Relaxed structures: Co(0001) on NaCl(001) (rock salt structure)

The metal film is strained to fit the substrate, and the learned potential PET-MAD placed it. DFT then relaxed the substrate's upper half and the film's two nearest planes, with the rest of the film rigid.

The substrate's slab alone (15 Cl and 15 Na atoms), relaxed in r2SCAN+rVV10:
30
Lattice="3.9366 7.8732 0 -7.8732 3.9366 0 0 0 25.4628" pbc="T T F"
Cl -7.872 3.937 5.5
Cl -3.935 3.937 5.5
Cl 0.001 3.937 5.5
Cl -3.935 7.873 5.5
Cl 0.001 7.873 5.5
Na -1.966 1.969 5.595
Na -5.903 5.905 5.595
Na -1.966 5.905 5.595
Na 1.97 5.905 5.595
Na -1.966 9.842 5.595
Na 0 0 8.342
Cl -1.968 1.968 8.342
Na -3.937 3.937 8.342
Na 0 3.937 8.342
Cl -5.905 5.905 8.342
Cl -1.968 5.905 8.342
Cl 1.968 5.905 8.342
Na -3.937 7.873 8.342
Na 0 7.873 8.342
Cl -1.968 9.841 8.342
Na -1.956 1.976 11.089
Na -5.893 5.913 11.089
Na -1.956 5.913 11.089
Na 1.98 5.913 11.089
Na -1.956 9.849 11.089
Cl -7.863 3.943 11.181
Cl -3.926 3.943 11.181
Cl 0.01 3.943 11.181
Cl -3.926 7.88 11.181
Cl 0.01 7.88 11.181

The strained film alone (60 Co atoms), relaxed in r2SCAN+rVV10:
60
Lattice="3.9366 7.8732 0 -7.8732 3.9366 0 0 0 25.4628" pbc="T T F"
Co -1.126 0.97 13.468
Co 0.449 2.807 13.468
Co -1.913 3.332 13.468
Co -4.275 3.856 13.468
Co -6.637 4.381 13.468
Co 2.024 4.644 13.468
Co -0.338 5.169 13.468
Co -2.7 5.693 13.468
Co -5.062 6.218 13.468
Co 1.236 7.006 13.468
Co -1.126 7.531 13.468
Co -3.488 8.055 13.468
Co 0.449 9.368 13.468
Co -1.913 9.893 13.468
Co -4.275 10.417 13.468
Co 0.214 1.416 15.405
Co -2.147 1.941 15.405
Co -4.509 2.466 15.404
Co -0.573 3.778 15.404
Co -2.935 4.303 15.405
Co -5.297 4.828 15.405
Co 1.002 5.615 15.405
Co -1.36 6.14 15.405
Co -3.722 6.665 15.405
Co -6.084 7.19 15.404
Co 2.576 7.452 15.405
Co 0.214 7.977 15.405
Co -2.147 8.502 15.404
Co -4.509 9.027 15.404
Co -2.935 10.864 15.405
Co -1.128 0.967 17.46
Co 0.447 2.804 17.46
Co -1.915 3.329 17.46
Co -4.277 3.854 17.46
Co -6.639 4.379 17.46
Co 2.022 4.641 17.46
Co -0.34 5.166 17.46
Co -2.702 5.691 17.46
Co -5.064 6.216 17.46
Co 1.234 7.003 17.46
Co -1.128 7.528 17.46
Co -3.489 8.053 17.46
Co 0.447 9.365 17.46
Co -1.915 9.89 17.46
Co -4.277 10.415 17.46
Co 0.185 1.404 19.463
Co -2.177 1.929 19.463
Co -4.539 2.454 19.463
Co -0.603 3.766 19.463
Co -2.965 4.291 19.463
Co -5.326 4.816 19.463
Co 0.972 5.603 19.463
Co -1.39 6.128 19.463
Co -3.752 6.653 19.463
Co -6.114 7.178 19.463
Co 2.547 7.44 19.463
Co 0.185 7.965 19.463
Co -2.177 8.49 19.463
Co -4.539 9.015 19.463
Co -2.965 10.852 19.463
